Relaxed surfaces of YSc2SbGe6Te12 (P-1)

Miller indices refer to the conventional cell with roughly a = 7.4 Å, b = 7.4 Å, c = 14.1 Å, alpha = 95.2°, beta = 79.9°, gamma = 119.5°. A slab's termination, or an adsorbate's site, needn't be the most stable one. Unless it was free, the lattice is the bulk crystal's, which may come from another functional.

A (10-1) slab (12 Ge, 2 Sb, 4 Sc, 24 Te and 2 Y atoms), relaxed in r2SCAN:
44
Lattice="7.4635 0 0 -2.5286 16.36 0 0 0 26.2744" pbc="T T F"
Te 2.669 12.255 7.607
Te 1.395 8.462 7.81
Ge 4.789 13.638 8.587
Ge 2.519 6.241 8.924
Sc 3.593 9.86 8.916
Te 4.95 7.299 9.293
Te -1.276 11.341 9.377
Te -0.001 15.657 9.474
Te 3.708 3.203 9.59
Y 1.269 12.944 10.217
Ge 0.357 8.768 10.36
Ge 4.557 0.834 10.466
Sb 6.145 4.657 10.457
Te 3.862 14.363 11.109
Te 0.061 2.109 11.383
Te 2.435 10.291 11.411
Te 1.286 6.312 11.501
Ge 5.214 11.971 12.012
Sc -1.207 15.822 12.099
Ge 2.344 3.46 12.196
Te -0.049 13.319 12.989
Te 5.122 5.24 13.113
Te 3.618 0.971 13.162
Te -1.203 9.251 13.285
Ge 6.396 2.751 14.079
Sc -0.045 6.749 14.176
Ge 0.998 10.6 14.263
Te 4.926 16.259 14.773
Te 1.216 4.102 14.892
Te 3.776 12.28 14.863
Te 2.35 8.208 15.166
Sb 2.595 1.554 15.817
Ge 4.183 5.377 15.809
Ge -1.609 13.803 15.914
Y 4.942 9.627 16.058
Te 5.032 3.008 16.685
Te 6.213 6.913 16.801
Te 0.025 11.23 16.897
Te 1.262 15.272 16.982
Sc 2.618 12.711 17.359
Ge 3.693 16.33 17.351
Ge 1.422 8.933 17.687
Te 4.816 14.108 18.464
Te 3.543 10.316 18.668

A (10-1) slab (12 Ge, 2 Sb, 4 Sc, 24 Te and 2 Y atoms), relaxed in r2SCAN with the first 19 atoms held:
44
Lattice="7.4635 0 0 -2.5286 16.36 0 0 0 26.2023" pbc="T T F"
Te 3.646 1.078 11.221
Te -1.138 9.211 11.306
Te -0.114 13.36 11.289
Te 5.095 5.133 11.374
Ge 6.391 2.725 12.085
Sc -0.03 6.656 12.208
Ge 1.115 10.525 12.358
Te -2.479 16.242 13.02
Te 1.239 4.054 13.056
Te 2.426 8.114 13.146
Te 3.692 12.256 13.19
Ge -1.554 13.781 13.9
Sb 2.516 1.414 14.046
Y 4.984 9.594 14.046
Ge 4.058 5.407 14.191
Te 6.276 6.932 14.901
Te 0.079 11.074 14.945
Te 1.265 15.134 15.035
Te 4.984 2.946 15.071
Te -1.206 11.619 7.615
Te -0.014 15.625 7.694
Ge 0.043 9.426 8.641
Ge 4.674 0.416 8.72
Y 1.22 12.995 8.683
Sb 6.577 4.941 8.951
Te 3.859 14.623 9.067
Te 2.421 10.345 9.397
Te 0.063 2.222 9.507
Te 1.343 6.331 9.665
Ge 5.089 12.201 10.105
Sc -1.201 15.859 10.352
Ge 2.305 3.526 10.559
Ge 1.419 8.721 15.679
Sc 2.534 12.704 15.933
Ge 6.139 0.077 16.11
Te 1.225 1.895 16.585
Te 4.939 14.082 16.583
Te 2.871 5.844 16.769
Te 3.67 9.892 16.813
Ge 4.936 7.498 17.328
Sc 3.568 3.024 17.4
Ge 0.431 15.262 17.673
Te 1.386 12.892 18.419
Te 4.986 0.865 18.54

A (01-1) slab (24 Ge, 4 Sb, 8 Sc, 48 Te and 4 Y atoms), relaxed in r2SCAN with the first 30 atoms held:
88
Lattice="14.8857 0 0 -1.2662 15.3587 0 0 0 27.0413" pbc="T T F"
Ge 1.486 10.926 11.501
Ge 8.929 10.926 11.501
Ge -0.012 14.769 11.735
Ge 7.43 14.769 11.735
Te 4.924 5.29 11.795
Te 12.366 5.29 11.795
Te 3.66 9.263 12.238
Te 11.103 9.263 12.238
Ge 0.266 3.715 12.504
Ge 7.709 3.715 12.504
Te 2.459 13.312 12.658
Te 9.902 13.312 12.658
Te 2.443 2.084 13.322
Te 9.885 2.084 13.322
Sb 4.955 11.765 13.521
Sb 12.398 11.765 13.521
Te 1.291 6.087 13.719
Te 8.733 6.087 13.719
Te 0.008 10.218 14.384
Te 7.451 10.218 14.384
Ge 3.467 4.456 14.537
Ge 10.91 4.456 14.537
Te 6.249 14.267 14.804
Te 13.692 14.267 14.804
Te 6.252 2.881 15.246
Te 13.695 2.881 15.246
Ge 2.479 8.761 15.307
Ge 9.922 8.761 15.307
Ge 0.981 12.604 15.54
Ge 8.424 12.604 15.54
Te 12.443 3.514 7.894
Te 4.909 3.584 7.893
Sb 8.901 9.054 8.22
Te 3.525 7.498 8.511
Te 11.239 7.469 8.495
Ge 14.535 2.143 8.693
Ge 7.164 2.263 8.667
Te 2.487 11.565 8.972
Te 9.752 11.655 8.96
Ge 5.667 5.923 9.218
Te 2.566 0.128 9.407
Te 10.027 0.087 9.385
Ge 13.664 5.903 9.495
Ge 4.527 9.837 9.645
Te 8.658 4.334 9.944
Te 1.174 4.361 9.931
Ge 12.531 9.655 9.879
Sc 3.582 13.906 10.22
Te 0.011 8.325 10.309
Sc 11.089 14.03 10.276
Y 3.805 2.693 10.534
Y 11.216 2.711 10.482
Te 7.585 8.337 10.55
Te 13.548 12.544 10.688
Te 6.117 12.526 10.797
Te 6.32 1.093 11.01
Sc 9.97 6.785 11.043
Te 13.733 1.089 11.142
Sc 2.498 6.817 11.066
Te 4.886 7.082 15.9
Sc 1.235 1.354 15.976
Sc 8.649 1.386 15.998
Te 12.298 7.078 16.032
Te 11.236 11.004 16.244
Te 3.804 10.986 16.354
Y -0.072 5.478 16.507
Te 9.768 15.194 16.491
Y 7.403 5.46 16.559
Te 2.456 15.205 16.733
Sc 6.264 9.5 16.765
Sc 13.77 9.624 16.821
Te 2.559 3.811 17.111
Te 9.961 3.837 17.097
Ge 4.821 13.875 17.163
Ge 12.826 13.693 17.396
Ge 4.955 2.268 17.546
Te 1.167 8.043 17.634
Te 8.592 8.085 17.656
Ge 12.952 2.248 17.823
Te 7.6 11.875 18.082
Te -0.02 11.965 18.069
Ge 4.083 6.028 18.348
Ge 11.455 5.908 18.374
Te 0.208 0.673 18.53
Te 7.38 0.702 18.547
Sb 8.452 14.476 18.821
Te 13.71 4.588 19.148
Te 6.176 4.657 19.148

A (100) slab (12 Ge, 2 Sb, 4 Sc, 24 Te and 2 Y atoms), relaxed in r2SCAN with the first 16 atoms held:
44
Lattice="7.4635 0 0 1.2277 14.0928 0 0 0 27.5904" pbc="T T F"
Te 2.558 1.714 11.438
Sc 5.014 3.422 11.733
Te 7.353 5.15 11.907
Ge 2.635 7.003 12.06
Te 4.946 8.606 12.436
Ge 7.765 10.294 12.954
Te 2.519 11.975 13.013
Ge 5.097 13.894 13.104
Te 6.122 1.421 13.56
Te 3.757 4.75 14.03
Sb 6.224 6.561 14.377
Te 1.227 8.371 14.724
Te 6.326 11.7 15.194
Te 2.465 1.146 15.742
Ge 8.578 13.32 15.65
Ge 4.682 2.827 15.801
Te 7.383 5.882 7.839
Sb 2.366 7.473 8.261
Te 4.954 9.322 8.424
Te 2.543 12.671 8.783
Ge 3.487 0.14 9.333
Te 6.126 2.173 9.366
Ge 0.715 3.993 9.518
Te 3.753 5.535 9.866
Ge 5.986 7.34 10.022
Te 1.306 8.965 10.435
Sc 3.703 10.713 10.535
Te 6.114 12.404 10.934
Y 0.021 0.005 11.101
Te 7.358 4.58 16.618
Ge 2.275 6.092 16.834
Te 5.006 8.048 16.892
Sc 7.433 9.615 17.114
Te 2.524 11.379 17.388
Y 5.033 13.138 17.656
Te 6.403 0.712 17.912
Sc 1.442 2.392 17.973
Te 3.59 4.158 18.272
Ge 6.341 6.258 18.586
Te 1.222 7.695 18.878
Ge 4.061 9.609 18.974
Te 6.306 11.028 19.443
Ge 1.588 13.02 19.5
Te 2.466 0.578 19.938

A (1-23) slab (24 Ge, 4 Sb, 8 Sc, 48 Te and 4 Y atoms), relaxed in r2SCAN with the first 22 atoms held:
88
Lattice="12.9078 0 0 -4.2943 17.1259 0 0 0 27.8489" pbc="T T F"
Ge 10.621 2.045 13.722
Ge 11.025 6.51 13.809
Ge 6.706 15.057 13.793
Te 12.872 0.046 13.866
Te 8.578 0.182 13.926
Te 8.623 4.292 13.894
Te 0.057 8.602 13.915
Sc 6.481 10.754 13.945
Te 8.572 12.928 13.941
Te 4.421 0.093 13.994
Sc 6.512 2.267 13.99
Te 4.368 4.284 13.982
Te 0.028 4.419 14.02
Y 6.496 6.51 13.968
Te 4.37 8.729 14.041
Te 8.625 8.737 13.954
Te 4.415 12.839 14.01
Sb -2.105 15.073 13.968
Ge 1.968 6.511 14.127
Te 0.121 12.975 14.07
Ge 1.992 15.09 14.143
Ge 2.372 10.976 14.214
Te 4.127 16.947 7.073
Te 4.533 8.346 7.496
Ge 5.996 15.085 7.744
Te 0.124 17.043 7.661
Te 4.451 4.228 7.775
Te 8.566 4.371 7.799
Te 8.563 12.754 7.775
Te 4.241 13.004 7.819
Te 8.506 8.524 7.915
Te 0.272 8.643 7.941
Te 0.171 12.873 7.913
Y 6.619 2.084 8.016
Sb -2.228 10.902 8.049
Sc 6.446 6.281 8.073
Ge 2.394 6.791 8.069
Ge 6.558 10.489 8.125
Sc 2.216 15.096 8.053
Ge 2.002 10.766 8.164
Te 2.006 2.119 10.281
Ge -0.242 17.122 10.346
Ge 4.508 4.158 10.51
Ge 8.417 13.134 10.488
Te 6.571 15.227 10.481
Ge 8.876 8.446 10.647
Ge 8.409 4.278 10.674
Te 10.916 6.485 10.745
Ge 0.245 13.032 10.74
Te 2.199 6.505 10.82
Sc 0.089 8.495 10.796
Te -2.079 10.605 10.843
Te -2.238 15.181 10.761
Te 10.834 2.106 10.908
Te 6.452 6.343 10.855
Te 6.534 10.868 10.912
Sb 4.309 12.873 10.942
Te 2.092 15.121 10.87
Sc 0.093 0.176 11.014
Te 6.508 2.152 10.95
Te 2.129 10.838 10.965
Y 0.092 4.245 11.055
Te 6.581 15.127 16.61
Sb 8.923 0.004 16.723
Ge 4.296 4.082 16.678
Ge 8.364 8.618 16.675
Ge 8.858 12.941 16.668
Ge 4.574 0.11 16.751
Ge 0.057 0.536 16.76
Sc 0.015 4.457 16.819
Te 10.84 6.408 16.826
Ge 4.735 8.612 16.764
Te 6.542 10.775 16.81
Te 6.38 2.208 16.861
Te 2.127 6.46 16.91
Te -2.073 10.911 16.864
Te -2.095 14.966 16.911
Te 2.119 15.109 16.927
Te 10.944 2.276 17.014
Te 6.518 6.532 16.981
Y -0.02 8.594 17.022
Te 2.149 10.872 17.041
Sc 0.056 12.949 17.006
Te 2.006 2.488 17.357
Ge -2.012 11.01 19.628
Ge 1.652 10.928 19.826
Te -0.112 12.991 19.889
Te -0.221 8.966 20.037
